Relaxed point defects in PbGeS2 (R3m)

Each is one defect in a periodic cell, named by the atoms that it adds and removes. Nearby atoms may have rearranged, and its site needn't be the most stable one. Unless it was free, the lattice is the bulk crystal's, which may come from another functional.

One S vacancy (Ge12Pb12S23, charge +2), loosely relaxed in r2SCAN+rVV10:
47
Lattice="-7.9471 2.2941 -6.7177 -1.9868 -8.0294 -6.7177 -9.9338 1.1471 6.7177" pbc="T T T"
Pb -9.947 -5.742 -13.188
Ge -10.105 -3.237 -10.041
S -5.932 -5.655 -8.622
S -7.867 -2.306 -8.62
S -11.856 -2.171 -8.587
Pb -15.909 -4.573 -6.624
Pb -11.854 -4.614 -6.583
Pb -4.058 -4.567 -6.638
Pb -5.984 -1.229 -6.639
Pb -13.912 -1.145 -6.612
Pb -8.054 -4.649 -6.49
Pb -9.906 -1.16 -6.525
S -13.727 -3.49 -5.006
S -6.117 -3.53 -4.957
S -3.952 -6.747 -4.903
S -17.785 -3.388 -4.904
S -7.82 -0.047 -4.903
S -7.856 -6.858 -4.801
S -9.868 -3.372 -4.8
S -11.725 0.112 -4.768
Ge -6.082 -5.768 -3.257
Ge -16.11 -2.416 -3.28
Ge -8.034 -2.384 -3.258
Ge -5.87 0.893 -3.324
Ge -13.981 -5.768 -3.228
Ge -10.115 -5.841 -3.203
Ge -12 -2.372 -3.222
Ge -10.113 1.043 -3.191
Ge -14.013 1.115 -3.223
Ge -3.952 -2.28 -3.134
S -13.788 -1.077 -1.951
S -11.905 -4.58 -1.872
S -5.825 -1.151 -1.868
S -1.96 -1.132 -1.92
S -15.879 2.305 -1.873
S -7.846 -4.529 -1.836
S -9.934 -1.074 -1.815
S -11.859 2.257 -1.816
Pb -11.959 -0.024 0.005
Pb -9.926 -3.463 0.095
Pb -7.937 0.068 0.134
Pb -3.971 0.029 0.193
S -7.902 -2.111 1.712
S -9.906 1.164 1.847
S -11.866 -2.44 1.958
S -14.006 1.267 1.956
Ge -9.996 -1.197 3.488

One S vacancy (Ge12Pb12S23, charge -2), relaxed in r2SCAN+rVV10:
47
Lattice="-7.9471 2.2941 -6.7177 -1.9868 -8.0294 -6.7177 -9.9338 1.1471 6.7177" pbc="T T T"
Ge -7.913 -6.344 -9.932
Ge -9.45 -3.676 -9.926
S -5.988 -5.854 -8.505
S -8.054 -2.247 -8.498
S -12.011 -2.571 -8.436
Pb -8.257 -4.771 -7.201
Pb -9.996 -1.162 -6.756
Pb -11.8 -4.853 -6.681
Pb -15.786 -4.603 -6.714
Pb -4.013 -4.553 -6.628
Pb -5.941 -1.196 -6.623
S -4.116 -7.057 -4.8
S -8.119 -6.994 -4.79
S -10.119 -3.52 -4.802
S -8.173 -0.044 -4.805
S -5.876 -3.375 -4.686
S -17.665 -3.303 -4.733
S -13.938 -3.332 -4.731
S -11.891 0.018 -4.672
Ge -3.997 -2.305 -3.517
Ge -10.063 1.054 -3.469
Ge -9.86 -5.705 -3.417
Ge -11.787 -2.371 -3.358
Ge -15.603 -2.131 -3.37
Ge -13.898 1.301 -3.352
Ge -5.709 -5.808 -3.289
Ge -13.796 -5.668 -3.27
Ge -7.865 -2.054 -3.296
S -9.979 -1.278 -1.86
S -12.057 2.335 -1.856
S -15.916 2.264 -1.759
S -11.966 -4.587 -1.742
S -8.023 -4.631 -1.659
S -6.243 -1.079 -1.729
S -13.903 -1.137 -1.562
S -1.875 -1.052 -1.616
Pb -5.975 -3.455 -0.129
Pb -11.859 -6.846 0.001
Pb -9.906 -3.342 -0.011
Pb -4.018 -0.037 -0.029
Pb -8.113 0.227 0.023
Pb -11.89 0.013 0.109
S -12.074 -2.211 1.883
S -13.9 0.982 1.895
S -7.877 -2.361 2.003
S -9.973 1.123 2.202
Ge -9.762 -1.109 3.434

One S vacancy (Ge12Pb12S23, charge -1, atomic moments summing to 0.5 μB), relaxed in r2SCAN+rVV10:
47
Lattice="-7.9471 2.2941 -6.7177 -1.9868 -8.0294 -6.7177 -9.9338 1.1471 6.7177" pbc="T T T"
Ge -7.957 -6.346 -9.858
Ge -9.475 -3.719 -9.851
S -6.011 -5.783 -8.504
S -8.015 -2.309 -8.497
S -12.012 -2.558 -8.422
Pb -8.09 -4.673 -7.051
Pb -11.803 -4.798 -6.727
Pb -19.812 -4.555 -6.707
Pb -15.858 -4.612 -6.72
Pb -9.964 -1.165 -6.743
Pb -3.993 -4.534 -6.637
Pb -5.921 -1.19 -6.637
S -8.117 -6.963 -4.772
S -4.114 -7.049 -4.803
S -10.094 -3.54 -4.78
S -13.92 -3.442 -4.789
S -8.164 -0.041 -4.807
S -5.881 -3.385 -4.662
S -17.696 -3.328 -4.683
S -11.876 0.027 -4.682
Ge -3.971 -2.289 -3.534
Ge -15.612 -2.137 -3.452
Ge -10.042 1.074 -3.512
Ge -9.842 -5.691 -3.392
Ge -5.729 -5.784 -3.297
Ge -13.779 -5.71 -3.305
Ge -11.767 -2.391 -3.339
Ge -7.861 -2.076 -3.299
Ge -13.907 1.325 -3.337
S -11.996 -4.59 -1.765
S -9.966 -1.304 -1.817
S -15.936 2.237 -1.773
S -12.076 2.352 -1.819
S -8.013 -4.626 -1.673
S -6.232 -1.091 -1.71
S -13.927 -1.153 -1.618
S -1.887 -1.071 -1.599
Pb -5.97 -3.451 -0.121
Pb -9.942 -3.4 -0.006
Pb -4.004 -0.013 -0.02
Pb -8.066 0.199 -0.014
Pb -11.915 0.003 0.068
S -7.963 -2.291 1.932
S -12.066 -2.208 1.888
S -13.903 0.985 1.896
S -9.988 1.113 2.173
Ge -9.813 -1.063 3.402

One S vacancy (Ge12Pb12S23, charge -3, atomic moments summing to 0.5 μB), loosely relaxed in r2SCAN+rVV10:
47
Lattice="-7.9471 2.2941 -6.7177 -1.9868 -8.0294 -6.7177 -9.9338 1.1471 6.7177" pbc="T T T"
Ge -9.826 -3.54 -10.213
S -5.848 -5.86 -8.521
S -8 -2.132 -8.53
S -12 -2.303 -8.433
Pb -9.141 -5.276 -7.977
Pb -9.929 -1.153 -6.779
Pb -15.834 -4.582 -6.745
Pb -4.004 -4.586 -6.72
Pb -5.975 -1.178 -6.724
Pb -11.85 -4.682 -6.585
Pb -13.878 -1.127 -6.641
S -17.923 -3.468 -4.776
S -7.954 -6.931 -4.665
S -9.983 -3.42 -4.665
S -11.933 -0.007 -4.701
S -3.918 -6.929 -4.641
S -14.033 -3.377 -4.641
S -5.951 -3.434 -4.624
S -7.957 0.071 -4.638
Ge -9.847 -5.689 -3.463
Ge -5.999 1.271 -3.495
Ge -4.002 -2.315 -3.427
Ge -11.682 -2.181 -3.379
Ge -13.693 1.299 -3.379
Ge -5.784 -5.617 -3.274
Ge -15.787 -2.234 -3.285
Ge -7.754 -2.204 -3.27
Ge -13.982 -5.54 -3.248
Ge -9.461 1.415 -3.126
S -11.983 -4.589 -1.707
S -7.963 -4.595 -1.705
S -9.96 -1.184 -1.702
S -6.008 -1.207 -1.723
S -2.009 -1.153 -1.67
S -15.925 2.237 -1.71
S -11.967 2.297 -1.704
S -13.974 -1.183 -1.593
Pb -3.975 0.012 -0.054
Pb -9.9 -3.388 -0.03
Pb -11.866 0.029 0.098
Pb -7.998 0.099 0.128
S -12.014 -2.303 1.944
S -13.967 1.073 1.944
S -9.855 1.196 1.965
S -7.959 -2.438 2.085
Ge -9.8 -1.303 3.466
Pb -9.915 1.155 6.592

One Pb vacancy (Ge12Pb11S24, charge -2), loosely relaxed in r2SCAN+rVV10:
47
Lattice="-7.9471 2.2941 -6.7177 -1.9868 -8.0294 -6.7177 -9.9338 1.1471 6.7177" pbc="T T T"
Ge -10.08 -3.547 -9.975
S -9.887 -5.713 -8.612
S -5.9 -5.715 -8.616
S -7.894 -2.252 -8.611
S -11.803 -2.242 -8.568
Pb -3.965 -4.655 -6.579
Pb -15.971 -4.568 -6.627
Pb -11.929 -4.573 -6.564
Pb -13.943 -1.172 -6.619
Pb -9.876 -1.074 -6.568
Pb -6.01 -1.11 -6.578
Pb -7.939 -4.585 -6.543
S -5.907 -3.413 -4.955
S -7.828 -6.865 -4.895
S -13.858 -3.411 -4.915
S -9.858 -3.348 -4.893
S -11.825 0.054 -4.9
S -3.946 -6.836 -4.775
S -17.843 -3.416 -4.83
S -7.894 -0.004 -4.774
Ge -5.919 -5.848 -3.312
Ge -16.126 -2.432 -3.339
Ge -8.025 -2.204 -3.318
Ge -9.992 1.108 -3.292
Ge -6.118 1.071 -3.255
Ge -14.058 -5.828 -3.248
Ge -12.021 -2.423 -3.176
Ge -3.939 -2.282 -3.184
Ge -14.064 1.115 -3.179
Ge -10.025 -5.791 -3.144
S -1.953 -1.131 -1.952
S -11.877 -4.579 -1.89
S -9.856 -1.11 -1.881
S -15.864 2.326 -1.893
S -11.847 2.343 -1.879
S -7.934 -4.585 -1.779
S -13.802 -1.088 -1.83
S -5.854 -1.07 -1.848
Pb -9.953 -3.522 0.09
Pb -11.912 0.002 0.117
Pb -3.877 0.008 0.149
Pb -7.939 -0.018 0.153
S -7.893 -2.269 1.804
S -9.853 1.195 1.838
S -11.882 -2.245 1.854
S -13.838 1.153 1.855
Ge -10.087 -1.233 3.477

One Ge vacancy (Ge11Pb12S24, charge -2), relaxed in r2SCAN+rVV10:
47
Lattice="-7.9471 2.2941 -6.7177 -1.9868 -8.0294 -6.7177 -9.9338 1.1471 6.7177" pbc="T T T"
Pb -9.911 -5.728 -13.346
Ge -10.04 -3.49 -9.958
S -9.826 -5.677 -8.6
S -5.908 -5.711 -8.645
S -7.891 -2.266 -8.639
S -11.841 -2.247 -8.606
Pb -15.934 -4.617 -6.626
Pb -3.986 -4.582 -6.615
Pb -5.956 -1.169 -6.615
Pb -13.895 -1.144 -6.585
Pb -11.902 -4.633 -6.535
Pb -7.959 -4.603 -6.517
Pb -9.898 -1.169 -6.528
S -7.858 -6.844 -4.873
S -3.875 -6.83 -4.909
S -17.827 -3.412 -4.916
S -13.851 -3.422 -4.923
S -9.849 -3.391 -4.876
S -11.797 0.069 -4.884
S -7.848 0.05 -4.911
S -5.932 -3.423 -4.747
Ge -13.942 -5.79 -3.207
Ge -6.109 -5.748 -3.223
Ge -15.999 -2.364 -3.221
Ge -12.045 -2.434 -3.202
Ge -8.016 -2.432 -3.227
Ge -4.122 -2.391 -3.225
Ge -14.089 1.099 -3.21
Ge -10.087 1.054 -3.215
Ge -6.048 1.072 -3.239
S -13.918 -1.159 -1.95
S -7.817 -4.521 -1.86
S -9.885 -1.092 -1.856
S -5.876 -1.105 -1.89
S -1.878 -1.088 -1.91
S -11.845 2.31 -1.856
S -12.004 -4.467 -1.819
S -15.836 2.155 -1.827
Pb -9.977 -3.47 0.088
Pb -11.935 -0.016 0.181
Pb -7.974 0.029 0.179
Pb -3.968 0.032 0.189
S -11.855 -2.315 1.81
S -7.897 -2.255 1.801
S -9.948 1.134 1.77
S -13.883 1.212 1.819
Ge -9.972 -1.158 3.519

One interstitial S atom (Ge12Pb12S25, charge -2), loosely relaxed in r2SCAN+rVV10:
49
Lattice="-7.9471 2.2941 -6.7177 -1.9868 -8.0294 -6.7177 -9.9338 1.1471 6.7177" pbc="T T T"
Pb -9.923 -5.742 -13.292
Ge -9.805 -3.46 -10.016
S -5.934 -5.526 -8.765
S -9.564 -5.546 -8.747
S -7.753 -2.399 -8.712
S -11.44 -2.575 -8.506
Pb -11.85 -4.805 -6.851
Pb -7.821 -4.538 -6.693
Pb -9.72 -1.137 -6.666
Pb -15.93 -4.723 -6.587
Pb -3.969 -4.535 -6.605
Pb -5.912 -1.17 -6.622
S -13.763 -3.928 -5.141
S -11.471 0.282 -5.1
S -8.155 -6.948 -4.993
S -10.05 -3.59 -5.002
S -5.879 -3.393 -4.907
S -17.669 -3.325 -4.91
S -3.749 -6.962 -4.765
Pb -13.926 -1.13 -4.824
S -7.919 0.192 -4.808
Ge -13.886 -5.858 -3.453
Ge -10.134 -5.859 -3.496
Ge -9.796 1.216 -3.517
Ge -11.592 -2.601 -3.341
Ge -16.102 -2.401 -3.276
Ge -5.86 1.283 -3.31
Ge -13.986 1.603 -3.331
Ge -7.879 -2.705 -2.88
Ge -6.136 -5.412 -2.828
Ge -4.429 -2.467 -2.648
S -8.488 -4.92 -2.082
S -11.968 -4.585 -2.108
S -15.906 2.25 -2.093
S -12.13 2.474 -2.052
S -9.889 -1.449 -2.049
S -5.89 -0.553 -1.77
S -1.988 -1.119 -1.675
S -13.953 -1.194 -1.629
S -6.135 -3.5 -1.232
Pb -11.979 -0.043 -0.079
Pb -8.108 0.143 -0.128
Pb -10.094 -3.425 0.13
Pb -3.855 0.233 0.075
S -8.336 -1.941 1.585
S -12.001 -2.19 1.695
S -13.836 1.034 1.693
S -10.188 0.981 1.935
Ge -10.039 -1.053 3.281

One interstitial S atom (Ge12Pb12S25, charge -1, atomic moments summing to 0.7 μB), loosely relaxed in r2SCAN+rVV10:
49
Lattice="-7.9471 2.2941 -6.7177 -1.9868 -8.0294 -6.7177 -9.9338 1.1471 6.7177" pbc="T T T"
Pb -9.893 -5.722 -13.252
Ge -9.755 -3.495 -10.017
S -9.574 -5.544 -8.732
S -5.976 -5.54 -8.74
S -7.778 -2.43 -8.703
S -11.376 -2.556 -8.547
Pb -11.83 -4.733 -6.822
Pb -9.698 -1.122 -6.674
Pb -15.918 -4.689 -6.636
Pb -3.995 -4.601 -6.555
Pb -7.86 -4.539 -6.627
Pb -5.974 -1.163 -6.562
S -13.764 -3.929 -5.136
S -11.467 0.279 -5.109
S -8.071 -6.965 -4.976
S -10.028 -3.5 -4.97
S -17.724 -3.364 -4.999
Pb -13.907 -1.138 -5.025
S -5.921 -3.416 -4.854
S -7.893 0.188 -4.773
S -3.752 -6.956 -4.742
Ge -13.929 -5.895 -3.452
Ge -10.13 -5.857 -3.479
Ge -9.862 1.203 -3.482
Ge -11.64 -2.566 -3.288
Ge -5.885 1.339 -3.304
Ge -13.976 1.56 -3.309
Ge -15.942 -2.325 -3.119
Ge -6.112 -5.397 -2.862
Ge -7.884 -2.641 -2.942
Ge -4.347 -2.433 -2.713
S -8.443 -4.884 -2.152
S -11.956 -4.598 -2.081
S -15.904 2.265 -2.077
S -9.953 -1.37 -2.038
S -12.081 2.394 -2.044
S -2.057 -1.169 -1.793
S -5.882 -0.524 -1.824
S -14.067 -1.292 -1.649
S -6.091 -3.481 -1.271
Pb -8.043 0.127 -0.1
Pb -12.06 -0.079 -0.009
Pb -10.034 -3.428 0.09
Pb -3.83 0.226 0.052
S -8.311 -1.939 1.595
S -11.971 -2.279 1.724
S -13.91 1.093 1.732
S -10.236 0.957 1.883
Ge -10.094 -1.086 3.271

One interstitial Pb atom (Ge12Pb13S24, charge +4), loosely relaxed in r2SCAN+rVV10:
49
Lattice="-7.9471 2.2941 -6.7177 -1.9868 -8.0294 -6.7177 -9.9338 1.1471 6.7177" pbc="T T T"
Pb -9.87 -5.701 -13.16
Ge -9.956 -3.568 -9.878
S -6.032 -5.811 -8.567
S -8.048 -2.32 -8.567
S -9.791 -5.655 -8.54
S -11.784 -2.751 -8.515
Pb -4.024 -4.692 -6.815
Pb -6.075 -1.139 -6.814
Pb -15.873 -4.525 -6.682
Pb -7.973 -4.607 -6.624
Pb -11.935 -4.675 -6.461
Pb -14.046 -1.223 -6.25
Pb -9.879 -1.25 -6.278
S -5.805 -3.35 -4.959
S -8.014 -6.852 -4.79
S -3.958 -6.876 -4.835
S -13.876 -3.505 -4.81
S -9.941 -3.517 -4.79
S -17.722 -3.351 -4.846
S -7.935 0.011 -4.834
S -11.841 0.045 -4.648
Ge -3.928 -2.264 -4.323
Ge -10.044 -5.804 -3.276
Ge -10.056 1.072 -3.267
Ge -13.822 -5.794 -3.176
Ge -16.115 -2.42 -3.226
Ge -11.963 -2.347 -3.207
Ge -13.971 1.139 -3.208
Ge -6.079 1.186 -3.16
Ge -5.867 -5.798 -3.129
Ge -7.954 -2.185 -3.126
S -11.877 -4.556 -1.86
S -9.882 -1.194 -1.905
S -15.843 2.315 -1.857
S -11.936 2.361 -1.906
S -13.793 -1.08 -1.785
S -1.66 -0.956 -1.751
S -6.285 -0.803 -1.796
S -7.801 -4.502 -1.671
Pb -4.034 -2.329 -1.678
Pb -11.851 0.038 -0.117
Pb -9.866 -3.453 0.038
Pb -8.027 0.029 0.259
Pb -4.035 0.097 0.44
S -11.99 -2.205 1.765
S -13.866 1.045 1.763
S -7.988 -2.236 1.909
S -9.942 1.142 2.092
Ge -9.942 -1.039 3.54

One interstitial Pb atom (Ge12Pb13S24, charge +2), relaxed in r2SCAN+rVV10:
49
Lattice="-7.9471 2.2941 -6.7177 -1.9868 -8.0294 -6.7177 -9.9338 1.1471 6.7177" pbc="T T T"
Pb -9.85 -5.689 -13.319
Ge -9.954 -3.431 -10.123
S -5.93 -5.72 -8.606
S -7.914 -2.274 -8.601
S -11.978 -2.178 -8.596
S -9.987 -5.768 -8.474
Pb -11.94 -4.555 -6.722
Pb -15.904 -4.522 -6.663
Pb -13.835 -1.105 -6.676
Pb -8.064 -4.656 -6.635
Pb -4.013 -4.584 -6.61
Pb -9.929 -1.212 -6.579
Pb -5.974 -1.181 -6.603
S -3.887 -6.926 -4.827
S -13.95 -3.423 -4.775
S -11.891 0.022 -4.848
S -7.944 0.095 -4.83
S -8.022 -6.775 -4.723
S -9.877 -3.563 -4.723
S -6.053 -3.496 -4.726
S -17.844 -3.42 -4.636
Ge -9.955 -5.751 -3.455
Ge -5.953 1.131 -3.406
Ge -9.765 1.246 -3.389
Ge -6.16 -5.731 -3.277
Ge -8.047 -2.47 -3.277
Ge -16.063 -2.39 -3.284
Ge -11.946 -2.222 -3.277
Ge -13.848 1.094 -3.278
Ge -13.91 -5.18 -3.161
Ge -4.447 -2.566 -3.2
S -7.826 -4.519 -1.9
S -5.887 -1.254 -1.875
S -13.82 -1.097 -1.864
S -12.072 -4.411 -1.838
S -9.925 -1.212 -1.806
S -15.817 2.075 -1.834
S -11.97 2.333 -1.808
S -1.962 -1.131 -1.177
Pb -11.901 0.013 -0.321
Pb -7.93 -0.035 -0.005
Pb -9.882 -3.484 0.053
Pb -4.03 0.038 0.136
S -11.865 -2.667 1.724
S -9.622 1.328 1.655
S -14.195 1.384 1.726
S -7.955 -2.341 1.945
Pb -11.921 -0.007 2.883
Ge -9.45 -1.429 3.566

One interstitial Ge atom (Ge13Pb12S24, charge +4), relaxed in r2SCAN+rVV10:
49
Lattice="-7.9471 2.2941 -6.7177 -1.9868 -8.0294 -6.7177 -9.9338 1.1471 6.7177" pbc="T T T"
Pb -9.947 -5.746 -13.128
Ge -9.929 -3.564 -9.939
S -5.965 -5.69 -8.575
S -7.909 -2.322 -8.576
S -9.849 -5.686 -8.525
S -11.874 -2.179 -8.265
Pb -3.986 -4.717 -6.801
Pb -6.079 -1.094 -6.805
Pb -15.918 -4.553 -6.722
Pb -7.978 -4.606 -6.686
Pb -11.928 -4.619 -6.45
Pb -13.977 -1.188 -6.335
Pb -9.849 -1.214 -6.334
S -5.814 -3.354 -5.024
S -13.869 -3.563 -4.753
S -11.842 0.046 -4.766
S -3.883 -6.905 -4.672
S -7.949 -6.807 -4.703
S -9.871 -3.479 -4.702
S -17.893 -3.448 -4.714
S -7.921 0.089 -4.672
Ge -3.928 -2.269 -4.422
Ge -10.037 -5.797 -3.263
Ge -9.921 1.149 -3.292
Ge -6.119 -5.808 -3.186
Ge -13.92 -5.684 -3.243
Ge -16.044 -2.383 -3.185
Ge -11.988 -2.375 -3.217
Ge -8.088 -2.396 -3.187
Ge -14.01 1.127 -3.218
Ge -6.064 1.211 -3.22
Ge -3.954 -2.281 -2.088
S -11.887 -4.591 -1.87
S -15.88 2.326 -1.87
S -9.802 -1.246 -1.805
S -13.86 -1.117 -1.771
S -11.942 2.457 -1.806
S -7.92 -4.571 -1.71
S -2.027 -1.17 -1.62
S -5.84 -1.163 -1.546
Pb -11.822 0.053 -0.178
Pb -9.916 -3.479 -0.003
Pb -7.979 0.008 0.268
Pb -3.989 0.104 0.385
S -11.951 -2.203 1.76
S -13.845 1.075 1.761
S -9.909 1.161 1.948
S -8.035 -2.2 1.965
Ge -9.892 -1.188 3.477

One interstitial Ge atom (Ge13Pb12S24, charge +2), loosely relaxed in r2SCAN+rVV10:
49
Lattice="-7.9471 2.2941 -6.7177 -1.9868 -8.0294 -6.7177 -9.9338 1.1471 6.7177" pbc="T T T"
Pb -9.87 -5.7 -13.296
Ge -9.945 -3.448 -10.063
S -5.904 -5.722 -8.648
S -11.948 -2.173 -8.596
S -7.904 -2.25 -8.642
S -9.889 -5.709 -8.518
Pb -11.904 -4.589 -6.652
Pb -15.892 -4.534 -6.663
Pb -8.019 -4.632 -6.637
Pb -3.989 -4.611 -6.606
Pb -9.923 -1.165 -6.596
Pb -13.875 -1.127 -6.59
Pb -5.985 -1.146 -6.603
S -11.848 0.045 -4.871
S -3.903 -6.919 -4.842
S -7.985 -6.777 -4.775
S -13.905 -3.463 -4.806
S -9.86 -3.529 -4.773
S -7.947 0.079 -4.844
S -17.832 -3.412 -4.691
S -5.931 -3.423 -4.741
Ge -9.977 -5.762 -3.419
Ge -9.865 1.185 -3.354
Ge -6.136 -5.782 -3.276
Ge -16.037 -2.375 -3.282
Ge -8.077 -2.427 -3.275
Ge -5.963 1.147 -3.345
Ge -13.898 -5.351 -3.225
Ge -11.963 -2.263 -3.237
Ge -13.895 1.096 -3.237
Ge -4.476 -2.583 -3.122
S -12.015 -4.462 -1.884
S -7.843 -4.529 -1.905
S -5.867 -1.229 -1.876
S -15.834 2.15 -1.884
S -9.909 -1.165 -1.832
S -13.792 -1.079 -1.84
S -11.924 2.327 -1.832
S -1.923 -1.11 -1.419
Pb -11.877 0.026 -0.154
Pb -9.886 -3.467 0.053
Pb -7.941 0.016 0.065
Pb -3.984 0.019 0.12
S -9.702 1.281 1.712
S -11.869 -2.567 1.757
S -14.112 1.33 1.759
S -7.963 -2.28 1.91
Ge -12.281 -0.218 2.933
Ge -9.593 -1.334 3.5

S in place of one Pb atom (Ge12Pb11S25, charge +2), relaxed in r2SCAN+rVV10:
48
Lattice="-7.9471 2.2941 -6.7177 -1.9868 -8.0294 -6.7177 -9.9338 1.1471 6.7177" pbc="T T T"
Ge -9.85 -3.474 -9.85
S -5.962 -5.692 -8.681
S -7.909 -2.32 -8.68
S -9.792 -5.655 -8.62
S -11.74 -2.201 -8.536
Pb -3.963 -4.59 -6.664
Pb -5.956 -1.135 -6.663
Pb -15.976 -4.584 -6.576
Pb -11.936 -4.581 -6.606
Pb -9.916 -1.135 -6.596
Pb -7.956 -4.595 -6.534
Pb -13.879 -1.131 -6.528
S -8.216 2.139 -5.859
S -5.864 -3.384 -5.055
S -3.644 -7.04 -4.866
S -7.866 -6.88 -4.858
S -13.824 -3.439 -4.897
S -9.891 -3.372 -4.858
S -11.807 0.065 -4.945
S -7.923 0.363 -4.866
S -17.719 -3.346 -4.702
Ge -14.012 -5.873 -3.301
Ge -10.152 -5.863 -3.254
Ge -6.14 -5.821 -3.251
Ge -8.109 -2.412 -3.253
Ge -12.029 -2.549 -3.223
Ge -16.047 -2.382 -3.221
Ge -4.032 -2.33 -3.167
Ge -10.173 1.005 -3.196
Ge -14.184 1.177 -3.221
Ge -5.942 1.226 -3.13
S -7.811 -4.511 -2.013
S -2.096 -1.212 -2.047
S -11.877 -4.622 -1.898
S -9.81 -1.178 -1.907
S -15.902 2.349 -1.897
S -11.888 2.417 -1.904
S -13.87 -1.125 -1.786
S -5.787 -1.038 -1.816
Pb -9.969 -3.516 0.142
Pb -11.983 -0.036 0.086
Pb -7.946 -0.018 0.114
Pb -3.951 0.008 0.124
S -11.836 -2.289 1.769
S -7.903 -2.225 1.82
S -13.862 1.218 1.769
S -9.906 1.162 1.851
Ge -10.107 -1.169 3.417

S in place of one Pb atom (Ge12Pb11S25, charge +1, atomic moments summing to 0.7 μB), relaxed in r2SCAN+rVV10:
48
Lattice="-7.9471 2.2941 -6.7177 -1.9868 -8.0294 -6.7177 -9.9338 1.1471 6.7177" pbc="T T T"
Ge -9.857 -3.483 -9.852
S -5.915 -5.706 -8.65
S -9.774 -5.645 -8.583
S -7.899 -2.27 -8.648
S -11.747 -2.204 -8.554
Pb -3.966 -4.603 -6.653
Pb -5.97 -1.133 -6.652
Pb -15.985 -4.573 -6.565
Pb -11.939 -4.578 -6.611
Pb -9.923 -1.119 -6.605
Pb -7.942 -4.587 -6.54
Pb -13.874 -1.13 -6.547
S -8.338 2.066 -5.911
S -5.856 -3.379 -5.047
S -7.865 -6.884 -4.875
S -13.827 -3.425 -4.903
S -9.893 -3.371 -4.875
S -11.814 0.06 -4.9
S -3.687 -7.044 -4.848
S -7.946 0.325 -4.846
S -17.727 -3.351 -4.714
Ge -14.023 -5.861 -3.295
Ge -6.141 -5.82 -3.277
Ge -16.031 -2.371 -3.264
Ge -8.111 -2.412 -3.277
Ge -10.155 -5.864 -3.244
Ge -12.033 -2.525 -3.199
Ge -4.025 -2.326 -3.173
Ge -10.191 0.994 -3.201
Ge -14.164 1.163 -3.197
Ge -5.955 1.226 -3.129
S -2.069 -1.195 -2.069
S -7.796 -4.503 -2.018
S -11.879 -4.617 -1.894
S -9.813 -1.199 -1.918
S -15.899 2.345 -1.893
S -11.904 2.425 -1.917
S -5.794 -1.042 -1.835
S -13.834 -1.104 -1.747
Pb -11.954 -0.021 0.094
Pb -7.949 -0.022 0.109
Pb -3.941 -0.008 0.115
Pb -9.965 -3.528 0.153
S -11.829 -2.284 1.763
S -7.892 -2.234 1.815
S -13.852 1.221 1.765
S -9.868 1.186 1.851
Ge -10.102 -1.185 3.423

S in place of one Ge atom (Ge11Pb12S25, charge +2), loosely relaxed in r2SCAN+rVV10:
48
Lattice="-7.9471 2.2941 -6.7177 -1.9868 -8.0294 -6.7177 -9.9338 1.1471 6.7177" pbc="T T T"
Pb -9.968 -5.754 -13.099
Ge -10.074 -3.458 -9.897
S -9.91 -5.721 -8.617
S -11.8 -2.231 -8.57
S -7.856 -2.166 -8.552
S -5.8 -5.721 -8.548
Pb -15.902 -4.576 -6.573
Pb -7.956 -4.597 -6.603
Pb -13.951 -1.175 -6.645
Pb -9.891 -1.174 -6.618
Pb -11.91 -4.596 -6.506
Pb -3.961 -4.593 -6.528
Pb -5.954 -1.138 -6.529
S -5.885 -3.399 -5.019
S -7.815 -6.855 -4.883
S -17.807 -3.4 -4.928
S -13.911 -3.438 -4.938
S -9.847 -3.34 -4.881
S -3.928 -6.749 -4.808
S -11.904 0.008 -4.776
S -7.805 -0.026 -4.807
Ge -14.035 -5.877 -3.291
Ge -11.954 -2.089 -3.349
Ge -13.752 0.993 -3.35
Ge -6.102 -5.836 -3.23
Ge -8.093 -2.372 -3.228
Ge -15.942 -2.331 -3.239
Ge -3.98 -2.306 -3.171
Ge -6.046 1.026 -3.178
Ge -9.941 1.142 -3.141
S -10.329 -5.966 -2.8
S -13.899 -1.146 -2.059
S -11.828 -4.859 -1.965
S -1.977 -1.144 -1.973
S -7.799 -4.502 -1.859
S -9.889 -1.077 -1.904
S -5.848 -1.078 -1.853
S -11.837 2.294 -1.902
Pb -9.924 -3.46 0.142
Pb -12.012 -0.056 0.127
Pb -3.973 0.045 0.101
Pb -7.945 0.01 0.213
S -10.097 1.052 1.691
S -7.944 -2.297 1.781
S -11.8 -2.248 1.909
S -13.807 1.226 1.908
Ge -10.115 -1.196 3.427
S -8.14 0.214 4.755

S in place of one Ge atom (Ge11Pb12S25, charge +1, atomic moments summing to 0.7 μB), relaxed in r2SCAN+rVV10:
48
Lattice="-7.9471 2.2941 -6.7177 -1.9868 -8.0294 -6.7177 -9.9338 1.1471 6.7177" pbc="T T T"
Pb -9.972 -5.759 -13.122
Ge -10.048 -3.46 -9.905
S -9.911 -5.722 -8.613
S -5.851 -5.72 -8.56
S -11.787 -2.237 -8.592
S -7.879 -2.209 -8.562
Pb -13.9 -1.145 -6.655
Pb -15.899 -4.561 -6.57
Pb -7.973 -4.606 -6.581
Pb -9.902 -1.167 -6.591
Pb -11.911 -4.599 -6.522
Pb -3.965 -4.603 -6.539
Pb -5.967 -1.135 -6.54
S -5.893 -3.403 -5.03
S -7.817 -6.877 -4.875
S -17.829 -3.413 -4.936
S -13.878 -3.397 -4.931
S -9.867 -3.332 -4.872
S -3.933 -6.772 -4.826
S -7.828 -0.019 -4.827
S -11.901 0.009 -4.746
Ge -14.041 -5.874 -3.297
Ge -11.993 -2.156 -3.344
Ge -13.827 0.992 -3.345
Ge -6.083 -5.83 -3.209
Ge -8.081 -2.358 -3.21
Ge -15.932 -2.325 -3.209
Ge -3.976 -2.303 -3.18
Ge -6.034 1.051 -3.188
Ge -9.96 1.129 -3.136
S -10.281 -5.939 -2.793
S -13.929 -1.164 -2.037
S -1.985 -1.149 -1.987
S -11.784 -4.807 -1.929
S -9.874 -1.088 -1.89
S -5.844 -1.063 -1.874
S -11.836 2.313 -1.888
S -16.018 2.518 -1.928
S -7.742 -4.468 -1.847
Pb -9.911 -3.464 0.147
Pb -12.026 -0.064 0.121
Pb -3.974 0.031 0.128
Pb -7.95 0.012 0.197
S -10.105 1.048 1.652
S -7.892 -2.29 1.788
S -11.83 -2.289 1.876
S -13.858 1.221 1.876
Ge -10.115 -1.202 3.422
